Relaxed structures: Fm-3m LiCl(100) on Pm-3m TlCl(100)

9 cells of LiCl(100) on 8 of TlCl(100), with [01-1] along [011]; the film is strained by −0.4% and −0.4% in the plane and +0.5% along its normal. The learned potential PET-MAD placed the film on the substrate, for up to three pairs of terminations. DFT then relaxed up to 6 Å on each side of the interface, with the rest of the substrate held and the rest of the film rigid, and the same atoms of each slab alone.

The interface (112 Cl, 72 Li and 40 Tl atoms), relaxed in r2SCAN+rVV10:
224
Lattice="7.5924 7.5924 0 -7.5924 7.5924 0 0 0 53.76" pbc="T T F"
Tl -3.793 3.794 7.181
Tl -7.589 7.591 7.181
Tl 0.003 7.591 7.181
Tl -3.793 11.387 7.181
Cl -1.891 1.905 8.674
Cl -5.687 5.702 8.674
Cl -1.9 5.69 8.673
Cl 1.905 5.702 8.674
Cl -5.696 9.487 8.673
Cl -1.891 9.498 8.674
Cl 1.896 9.487 8.673
Cl -1.9 13.283 8.673
Tl 0 3.799 10.361
Tl -3.796 7.595 10.361
Tl 3.796 7.595 10.361
Tl 0 11.391 10.361
Tl -0.002 0 10.896
Tl -3.798 3.797 10.896
Tl 3.794 3.797 10.896
Tl -0.002 7.593 10.896
Cl -1.898 1.898 12.571
Cl 1.898 1.898 12.571
Cl -5.694 5.694 12.571
Cl -1.898 5.694 12.571
Cl 1.898 5.694 12.571
Cl 5.694 5.694 12.571
Cl -1.898 9.49 12.571
Cl 1.898 9.49 12.571
Tl 0 0 14.47
Tl -3.796 3.796 14.47
Tl 0 3.796 14.47
Tl 3.796 3.796 14.47
Tl -3.796 7.592 14.47
Tl 0 7.592 14.47
Tl 3.796 7.592 14.47
Tl 0 11.389 14.47
Cl -1.898 1.898 16.368
Cl 1.898 1.898 16.368
Cl -5.694 5.694 16.368
Cl -1.898 5.694 16.368
Cl 1.898 5.694 16.368
Cl 5.694 5.694 16.368
Cl -1.898 9.49 16.368
Cl 1.898 9.49 16.368
Tl 0 0 18.266
Tl -3.796 3.796 18.266
Tl 0 3.796 18.266
Tl 3.796 3.796 18.266
Tl -3.796 7.592 18.266
Tl 0 7.592 18.266
Tl 3.796 7.592 18.266
Tl 0 11.389 18.266
Cl -1.899 1.903 20.187
Cl -5.687 5.691 20.187
Cl -1.897 5.693 20.197
Cl 1.893 5.694 20.187
Cl -5.693 9.489 20.16
Cl -1.896 9.483 20.187
Cl 1.899 9.489 20.207
Cl -1.897 13.285 20.173
Tl -0.002 3.797 21.834
Tl -3.792 7.587 21.835
Tl 3.799 7.587 21.864
Tl -0.001 11.387 21.865
Tl -3.784 11.396 22.334
Tl -0.009 15.17 22.334
Tl 0.016 7.604 22.447
Tl 3.783 11.371 22.445
Cl -5.692 9.487 23.929
Cl -1.895 13.282 23.984
Cl -1.896 5.693 24.102
Cl 1.938 5.7 24.053
Cl 5.688 9.448 24.052
Cl -1.888 9.525 24.055
Cl 1.861 13.275 24.054
Cl 1.898 9.487 24.195
Tl 0.046 3.748 25.392
Tl -3.839 7.633 25.395
Tl 3.844 7.543 25.49
Tl -0.043 11.43 25.493
Cl 1.913 6.941 28.628
Cl -5.673 9.477 28.589
Cl -0.616 9.47 28.627
Cl 4.455 9.484 28.627
Cl -3.138 12.011 28.604
Cl 1.926 12.012 28.626
Cl -0.614 14.536 28.604
Cl -0.62 4.425 28.701
Cl -3.132 6.937 28.698
Li -0.615 1.862 28.773
Li -3.151 4.407 28.774
Li 1.943 4.419 28.773
Li -5.695 6.942 28.773
Li 4.462 6.936 28.78
Li -0.602 6.955 28.774
Li -3.137 9.5 28.772
Li 1.919 9.477 28.751
Li -0.621 12.019 28.78
Cl -0.608 1.878 31.226
Cl -3.148 4.409 31.241
Li -0.614 4.418 31.195
Cl 1.927 4.412 31.225
Cl -5.679 6.949 31.225
Li -3.139 6.943 31.194
Li 1.917 6.948 31.169
Cl 4.452 6.945 31.223
Cl -0.605 6.952 31.241
Li -5.672 9.477 31.16
Cl -3.145 9.484 31.225
Li -0.609 9.474 31.168
Cl 1.92 9.477 31.218
Li 4.449 9.48 31.169
Li -3.142 12.008 31.167
Cl -0.612 12.009 31.223
Li 1.923 12.006 31.169
Li -0.611 14.539 31.167
Li -0.611 1.885 33.766
Li -3.142 4.416 33.766
Cl -0.611 4.416 33.766
Li 1.92 4.416 33.766
Li -5.672 6.946 33.766
Cl -3.142 6.946 33.766
Li -0.611 6.946 33.766
Cl 1.92 6.946 33.766
Li 4.451 6.946 33.766
Cl -5.672 9.477 33.766
Li -3.142 9.477 33.766
Cl -0.611 9.477 33.766
Li 1.92 9.477 33.766
Cl 4.451 9.477 33.766
Cl -3.142 12.008 33.766
Li -0.611 12.008 33.766
Cl 1.92 12.008 33.766
Cl -0.611 14.539 33.766
Cl -0.611 1.885 36.32
Cl -3.142 4.416 36.32
Li -0.611 4.416 36.32
Cl 1.92 4.416 36.32
Cl -5.672 6.946 36.32
Li -3.142 6.946 36.32
Cl -0.611 6.946 36.32
Li 1.92 6.946 36.32
Cl 4.451 6.946 36.32
Li -5.672 9.477 36.32
Cl -3.142 9.477 36.32
Li -0.611 9.477 36.32
Cl 1.92 9.477 36.32
Li 4.451 9.477 36.32
Li -3.142 12.008 36.32
Cl -0.611 12.008 36.32
Li 1.92 12.008 36.32
Li -0.611 14.539 36.32
Li -0.611 1.885 38.874
Li -3.142 4.416 38.874
Cl -0.611 4.416 38.874
Li 1.92 4.416 38.874
Li -5.672 6.946 38.874
Cl -3.142 6.946 38.874
Li -0.611 6.946 38.874
Cl 1.92 6.946 38.874
Li 4.451 6.946 38.874
Cl -5.672 9.477 38.874
Li -3.142 9.477 38.874
Cl -0.611 9.477 38.874
Li 1.92 9.477 38.874
Cl 4.451 9.477 38.874
Cl -3.142 12.008 38.874
Li -0.611 12.008 38.874
Cl 1.92 12.008 38.874
Cl -0.611 14.539 38.874
Cl -0.611 1.885 41.427
Cl -3.142 4.416 41.427
Li -0.611 4.416 41.427
Cl 1.92 4.416 41.427
Cl -5.672 6.946 41.427
Li -3.142 6.946 41.427
Cl -0.611 6.946 41.427
Li 1.92 6.946 41.427
Cl 4.451 6.946 41.427
Li -5.672 9.477 41.427
Cl -3.142 9.477 41.427
Li -0.611 9.477 41.427
Cl 1.92 9.477 41.427
Li 4.451 9.477 41.427
Li -3.142 12.008 41.427
Cl -0.611 12.008 41.427
Li 1.92 12.008 41.427
Li -0.611 14.539 41.427
Li -0.602 1.89 44.019
Li -3.133 4.421 44.019
Cl -0.611 4.414 43.953
Li 1.929 4.421 44.019
Cl -3.142 6.945 43.953
Cl 1.92 6.945 43.953
Li -5.663 6.952 44.019
Li -0.602 6.952 44.019
Li 4.46 6.952 44.019
Cl -5.673 9.476 43.953
Li -3.133 9.483 44.019
Cl -0.611 9.476 43.953
Li 1.929 9.483 44.019
Cl 4.451 9.476 43.953
Cl -3.142 12.006 43.953
Li -0.602 12.014 44.019
Cl 1.92 12.006 43.953
Cl -0.611 14.537 43.953
Li -0.608 4.419 46.389
Li -3.139 6.95 46.389
Li 1.923 6.95 46.389
Li -5.67 9.481 46.389
Li -0.608 9.481 46.389
Li 4.454 9.481 46.389
Li -3.139 12.012 46.389
Li 1.923 12.012 46.389
Li -0.608 14.542 46.389
Cl -0.608 1.884 46.565
Cl -3.139 4.415 46.565
Cl 1.923 4.415 46.565
Cl -5.67 6.946 46.565
Cl -0.608 6.946 46.565
Cl 4.454 6.946 46.565
Cl -3.139 9.476 46.565
Cl 1.923 9.476 46.565
Cl -0.608 12.007 46.565

The strained slab of Fm-3m LiCl(100) alone (72 Cl and 72 Li atoms), relaxed in r2SCAN+rVV10:
144
Lattice="7.5924 7.5924 0 -7.5924 7.5924 0 0 0 32" pbc="T T F"
Cl -0.607 4.41 7.032
Cl -3.139 6.938 7.033
Cl 1.92 6.945 7.035
Cl -5.669 9.47 7.033
Cl -0.612 9.473 7.035
Cl 4.447 9.479 7.035
Cl -3.144 12.004 7.035
Cl 1.915 12.008 7.035
Cl -0.617 14.539 7.034
Li -0.613 1.885 7.223
Li -3.14 4.407 7.22
Li 1.912 4.423 7.219
Li -5.672 6.948 7.221
Li -0.625 6.947 7.221
Li 4.439 6.95 7.218
Li -3.153 9.483 7.22
Li 1.91 9.479 7.221
Li -0.614 12.009 7.221
Cl -0.61 1.881 9.645
Cl -3.143 4.412 9.645
Li -0.615 4.421 9.573
Cl 1.92 4.414 9.644
Cl -5.673 6.945 9.643
Li -3.146 6.946 9.566
Cl -0.61 6.945 9.643
Li 1.918 6.948 9.568
Cl 4.45 6.944 9.642
Li -5.677 9.477 9.565
Cl -3.142 9.474 9.643
Li -0.619 9.478 9.566
Cl 1.918 9.476 9.641
Li 4.447 9.478 9.567
Li -3.146 12.009 9.564
Cl -0.613 12.005 9.643
Li 1.913 12.01 9.562
Li -0.614 14.539 9.558
Li -0.612 1.883 12.169
Li -3.143 4.414 12.169
Cl -0.612 4.414 12.169
Li 1.918 4.414 12.169
Li -5.674 6.945 12.169
Cl -3.143 6.945 12.169
Li -0.612 6.945 12.169
Cl 1.918 6.945 12.169
Li 4.449 6.945 12.169
Cl -5.674 9.475 12.169
Li -3.143 9.475 12.169
Cl -0.612 9.475 12.169
Li 1.918 9.475 12.169
Cl 4.449 9.476 12.169
Cl -3.143 12.006 12.169
Li -0.612 12.006 12.169
Cl 1.918 12.006 12.169
Cl -0.612 14.537 12.169
Cl -0.612 1.883 14.723
Cl -3.143 4.414 14.723
Li -0.612 4.414 14.723
Cl 1.918 4.414 14.723
Cl -5.674 6.945 14.723
Li -3.143 6.945 14.723
Cl -0.612 6.945 14.723
Li 1.918 6.945 14.723
Cl 4.449 6.945 14.723
Li -5.674 9.475 14.723
Cl -3.143 9.475 14.723
Li -0.612 9.475 14.723
Cl 1.918 9.475 14.723
Li 4.449 9.476 14.723
Li -3.143 12.006 14.723
Cl -0.612 12.006 14.723
Li 1.918 12.006 14.723
Li -0.612 14.537 14.723
Li -0.612 1.883 17.277
Li -3.143 4.414 17.277
Cl -0.612 4.414 17.277
Li 1.918 4.414 17.277
Li -5.674 6.945 17.277
Cl -3.143 6.945 17.277
Li -0.612 6.945 17.277
Cl 1.918 6.945 17.277
Li 4.449 6.945 17.277
Cl -5.674 9.475 17.277
Li -3.143 9.475 17.277
Cl -0.612 9.475 17.277
Li 1.918 9.475 17.277
Cl 4.449 9.476 17.277
Cl -3.143 12.006 17.277
Li -0.612 12.006 17.277
Cl 1.918 12.006 17.277
Cl -0.612 14.537 17.277
Cl -0.612 1.883 19.831
Cl -3.143 4.414 19.831
Li -0.612 4.414 19.831
Cl 1.918 4.414 19.831
Cl -5.674 6.945 19.831
Li -3.143 6.945 19.831
Cl -0.612 6.945 19.831
Li 1.918 6.945 19.831
Cl 4.449 6.945 19.831
Li -5.674 9.475 19.831
Cl -3.143 9.475 19.831
Li -0.612 9.475 19.831
Cl 1.918 9.475 19.831
Li 4.449 9.476 19.831
Li -3.143 12.006 19.831
Cl -0.612 12.006 19.831
Li 1.918 12.006 19.831
Li -0.612 14.537 19.831
Li -0.603 1.889 22.422
Li -3.134 4.419 22.422
Cl -0.612 4.412 22.356
Li 1.927 4.42 22.422
Cl -3.143 6.943 22.356
Cl 1.918 6.943 22.356
Li -5.665 6.95 22.422
Li -0.603 6.95 22.422
Li 4.458 6.95 22.422
Cl -5.674 9.474 22.356
Li -3.134 9.481 22.422
Cl -0.612 9.474 22.356
Li 1.927 9.481 22.422
Cl 4.449 9.474 22.356
Cl -3.143 12.005 22.356
Li -0.603 12.012 22.422
Cl 1.918 12.005 22.356
Cl -0.612 14.536 22.356
Li -0.609 4.417 24.791
Li -3.14 6.948 24.791
Li 1.921 6.948 24.791
Li -5.671 9.479 24.791
Li -0.609 9.479 24.791
Li 4.452 9.479 24.791
Li -3.14 12.01 24.791
Li 1.921 12.01 24.791
Li -0.609 14.541 24.791
Cl -0.61 1.882 24.968
Cl -3.14 4.413 24.968
Cl 1.921 4.413 24.968
Cl -5.671 6.944 24.968
Cl -0.61 6.944 24.968
Cl 4.452 6.944 24.968
Cl -3.14 9.475 24.968
Cl 1.921 9.475 24.968
Cl -0.61 12.005 24.968
